Relaxed structures: F-43m BP(110) on R-3m CuInO2(01-12)

4 cells of BP(110) on 3 of CuInO2(01-12), with [1-10] along [2-1-10]; the film is strained by +3.1% and +0.9% in the plane and −0.3% along its normal. The learned potential PET-MAD placed the film on the substrate, for up to three pairs of terminations. DFT then relaxed up to 6 Å on each side of the interface, with the rest of the substrate held and the rest of the film rigid, and the same atoms of each slab alone.

The interface (56 B, 27 Cu, 27 In, 54 O and 56 P atoms), relaxed in r2SCAN+rVV10:
220
Lattice="3.2993 0 0 0 18.2744 0 0 0 60.48" pbc="T T F"
O 0 0.641 7.65
O 0 6.732 7.65
O 0 12.824 7.65
Cu 0.001 5.005 8.246
Cu 0.001 11.096 8.246
Cu 0.001 17.187 8.246
In 1.65 1.771 8.251
In 1.65 7.862 8.251
In 1.65 13.954 8.251
O 0.001 3.211 8.673
O 0.001 9.302 8.673
O 0.001 15.394 8.673
O 1.65 1.597 10.398
O 1.65 7.688 10.398
O 1.65 13.779 10.398
In 0 2.924 10.861
In 0 9.015 10.861
In 0 15.107 10.861
Cu 1.652 5.954 10.961
Cu 1.652 12.046 10.961
Cu 1.652 18.137 10.961
O 1.65 4.205 11.456
O 1.65 10.296 11.456
O 1.65 16.388 11.456
O 0 2.47 13.009
O 0 8.562 13.009
O 0 14.653 13.009
Cu 0 0.731 13.582
In 1.65 3.776 13.582
Cu 0 6.822 13.582
In 1.65 9.868 13.582
Cu 0 12.914 13.582
In 1.65 15.959 13.582
O 0 5.083 14.154
O 0 11.174 14.154
O 0 17.266 14.154
O 1.65 3.364 15.723
O 1.65 9.455 15.723
O 1.65 15.546 15.723
Cu 1.65 1.624 16.296
In 0 4.67 16.296
Cu 1.65 7.715 16.296
In 0 10.761 16.296
Cu 1.65 13.807 16.296
In 0 16.853 16.296
O 1.65 5.976 16.868
O 1.65 12.068 16.868
O 1.65 18.159 16.868
O 0 4.257 18.437
O 0 10.348 18.437
O 0 16.44 18.437
Cu 0 2.518 19.009
In 1.65 5.563 19.009
Cu 0 8.609 19.009
In 1.65 11.655 19.009
Cu 0 14.701 19.009
In 1.65 17.746 19.009
O 0 0.778 19.582
O 0 6.87 19.582
O 0 12.961 19.582
O 1.65 5.151 21.151
O 1.65 11.242 21.151
O 1.65 17.333 21.151
In 0 0.365 21.723
Cu 1.65 3.411 21.723
In 0 6.457 21.723
Cu 1.65 9.502 21.723
In 0 12.548 21.723
Cu 1.65 15.594 21.723
O 1.65 1.672 22.296
O 1.65 7.763 22.296
O 1.65 13.855 22.296
O 0 6.044 23.865
O 0 12.135 23.865
O 0 18.227 23.865
In 1.65 1.259 24.437
Cu 0 4.304 24.437
In 1.65 7.35 24.437
Cu 0 10.396 24.437
In 1.65 13.442 24.437
Cu 0 16.487 24.437
O 0 2.565 25.01
O 0 8.656 25.01
O 0 14.748 25.01
O 1.595 0.854 26.534
O 1.747 6.879 26.535
O 1.605 12.992 26.607
In 3.233 2.264 27.081
Cu 1.695 11.202 27.143
Cu 1.675 5.179 27.213
In 0.11 8.272 27.18
In 3.238 14.271 27.174
Cu 1.565 17.408 27.153
O 1.764 9.485 27.727
O 1.561 15.667 27.742
O 1.572 3.451 27.868
O 3.187 1.456 28.987
O 0.334 7.152 29.048
Cu 3.192 17.876 29.111
Cu 0.084 5.256 29.231
O 3.143 14.009 29.331
In 1.503 15.411 29.887
In 1.525 2.389 29.978
In 1.986 7.577 30.346
Cu 0.202 12.444 30.301
O 3.133 3.753 30.531
O 3.097 16.83 30.693
O 1.24 11.03 30.842
B 3.078 17.782 31.847
P 1.428 0.691 31.924
B 3.094 4.372 31.884
P 1.436 5.512 31.992
B 2.85 8.931 32.034
P 1.203 10.013 32.054
P 1.42 14.373 32.146
B 3.072 13.354 32.235
B 1.413 1.916 33.511
P 3.064 3.077 33.471
B 1.349 6.586 33.614
P 2.973 7.72 33.603
P 3.06 16.757 33.575
B 1.305 11.049 33.693
P 2.98 12.128 33.678
B 1.41 15.649 33.653
B 3.026 4.225 35.122
P 1.397 0.805 35.152
P 1.366 5.371 35.161
B 2.999 8.794 35.236
B 3.011 13.372 35.234
P 1.371 14.492 35.228
B 3.046 17.945 35.161
P 1.347 9.903 35.255
B 1.379 1.942 36.77
P 3.025 3.082 36.756
B 1.365 6.49 36.791
P 3.012 7.622 36.802
B 1.363 11.08 36.814
P 3.015 12.202 36.813
B 1.373 15.66 36.805
P 3.027 16.793 36.778
P 1.371 0.787 38.389
B 3.02 4.225 38.389
P 1.371 5.356 38.389
B 3.02 8.794 38.389
P 1.371 9.925 38.389
B 3.02 13.363 38.389
P 1.371 14.493 38.389
B 3.02 17.931 38.389
B 1.371 1.941 39.985
P 3.021 3.072 39.985
B 1.371 6.51 39.985
P 3.021 7.64 39.985
B 1.371 11.078 39.985
P 3.021 12.209 39.985
B 1.371 15.647 39.985
P 3.021 16.777 39.985
P 1.371 0.787 41.581
B 3.02 4.225 41.581
P 1.371 5.356 41.581
B 3.02 8.794 41.581
P 1.371 9.925 41.581
B 3.02 13.363 41.581
P 1.371 14.493 41.581
B 3.02 17.931 41.581
B 1.371 1.941 43.177
P 3.021 3.072 43.177
B 1.371 6.51 43.177
P 3.021 7.64 43.177
B 1.371 11.078 43.177
P 3.021 12.209 43.177
B 1.371 15.647 43.177
P 3.021 16.777 43.177
P 1.371 0.787 44.772
B 3.02 4.225 44.772
P 1.371 5.356 44.772
B 3.02 8.794 44.772
P 1.371 9.925 44.772
B 3.02 13.363 44.772
P 1.371 14.493 44.772
B 3.02 17.931 44.772
B 1.371 1.941 46.368
P 3.021 3.072 46.368
B 1.371 6.51 46.368
P 3.021 7.64 46.368
B 1.371 11.078 46.368
P 3.021 12.209 46.368
B 1.371 15.647 46.368
P 3.021 16.777 46.368
P 1.371 0.787 47.964
B 3.02 4.225 47.964
P 1.371 5.356 47.964
B 3.02 8.794 47.964
P 1.371 9.925 47.964
B 3.02 13.363 47.964
P 1.371 14.493 47.964
B 3.02 17.931 47.964
B 1.373 1.946 49.553
P 3.022 3.075 49.559
B 1.373 6.515 49.553
P 3.022 7.644 49.559
B 1.373 11.084 49.553
P 3.022 12.213 49.559
B 1.373 15.652 49.553
P 3.022 16.781 49.559
P 1.371 0.749 51.158
B 3.022 4.221 51.171
P 1.371 5.318 51.158
B 3.022 8.789 51.171
P 1.371 9.886 51.158
B 3.022 13.358 51.171
P 1.371 14.455 51.158
B 3.022 17.927 51.171
B 1.373 2.167 52.41
B 1.373 6.736 52.41
B 1.373 11.304 52.41
B 1.373 15.873 52.41
P 3.023 3.094 52.857
P 3.023 7.663 52.857
P 3.023 12.232 52.857
P 3.023 16.8 52.857

The strained slab of F-43m BP(110) alone (56 B and 56 P atoms), relaxed in r2SCAN+rVV10:
112
Lattice="3.2993 0 0 0 18.2744 0 0 0 34.56" pbc="T T F"
P 1.366 0.809 6.799
P 1.363 5.378 6.799
P 1.365 9.947 6.799
P 1.365 14.515 6.799
B 3.013 4.449 7.254
B 3.014 9.019 7.254
B 3.014 13.588 7.255
B 3.015 18.155 7.254
B 1.365 1.927 8.491
P 3.014 3.021 8.494
B 1.365 6.495 8.49
P 3.014 7.589 8.494
B 1.364 11.064 8.491
P 3.014 12.158 8.494
B 1.364 15.632 8.491
P 3.014 16.726 8.494
P 1.364 0.774 10.089
B 3.014 4.217 10.102
P 1.364 5.343 10.089
B 3.014 8.785 10.102
P 1.364 9.911 10.09
B 3.014 13.354 10.102
P 1.364 14.48 10.09
B 3.014 17.923 10.102
B 1.363 1.923 11.692
P 3.013 3.055 11.693
B 1.363 6.492 11.693
P 3.013 7.623 11.693
B 1.363 11.06 11.693
P 3.013 12.192 11.693
B 1.363 15.629 11.693
P 3.012 16.761 11.693
P 1.363 0.773 13.29
B 3.012 4.211 13.29
P 1.363 5.342 13.29
B 3.012 8.78 13.29
P 1.363 9.91 13.29
B 3.012 13.348 13.29
P 1.363 14.479 13.29
B 3.012 17.917 13.29
B 1.363 1.927 14.886
P 3.013 3.057 14.886
B 1.363 6.495 14.886
P 3.013 7.626 14.886
B 1.363 11.064 14.886
P 3.013 12.195 14.886
B 1.363 15.633 14.886
P 3.013 16.763 14.886
P 1.363 0.773 16.482
B 3.012 4.211 16.482
P 1.363 5.342 16.482
B 3.012 8.78 16.482
P 1.363 9.91 16.482
B 3.012 13.348 16.482
P 1.363 14.479 16.482
B 3.012 17.917 16.482
B 1.363 1.927 18.078
P 3.013 3.057 18.078
B 1.363 6.495 18.078
P 3.013 7.626 18.078
B 1.363 11.064 18.078
P 3.013 12.195 18.078
B 1.363 15.633 18.078
P 3.013 16.763 18.078
P 1.363 0.773 19.673
B 3.012 4.211 19.673
P 1.363 5.342 19.673
B 3.012 8.78 19.673
P 1.363 9.91 19.673
B 3.012 13.348 19.673
P 1.363 14.479 19.673
B 3.012 17.917 19.673
B 1.363 1.927 21.269
P 3.013 3.057 21.269
B 1.363 6.495 21.269
P 3.013 7.626 21.269
B 1.363 11.064 21.269
P 3.013 12.195 21.269
B 1.363 15.633 21.269
P 3.013 16.763 21.269
P 1.363 0.773 22.865
B 3.012 4.211 22.865
P 1.363 5.342 22.865
B 3.012 8.78 22.865
P 1.363 9.91 22.865
B 3.012 13.348 22.865
P 1.363 14.479 22.865
B 3.012 17.917 22.865
B 1.365 1.932 24.454
P 3.014 3.061 24.46
B 1.365 6.501 24.454
P 3.014 7.63 24.46
B 1.365 11.069 24.454
P 3.014 12.198 24.46
B 1.365 15.638 24.454
P 3.014 16.767 24.46
P 1.363 0.735 26.059
B 3.014 4.207 26.072
P 1.363 5.304 26.059
B 3.014 8.775 26.072
P 1.363 9.872 26.059
B 3.014 13.344 26.072
P 1.363 14.441 26.059
B 3.014 17.912 26.072
B 1.365 2.153 27.311
B 1.365 6.722 27.311
B 1.365 11.29 27.311
B 1.365 15.859 27.311
P 3.015 3.08 27.758
P 3.015 7.649 27.758
P 3.015 12.217 27.758
P 3.015 16.786 27.758
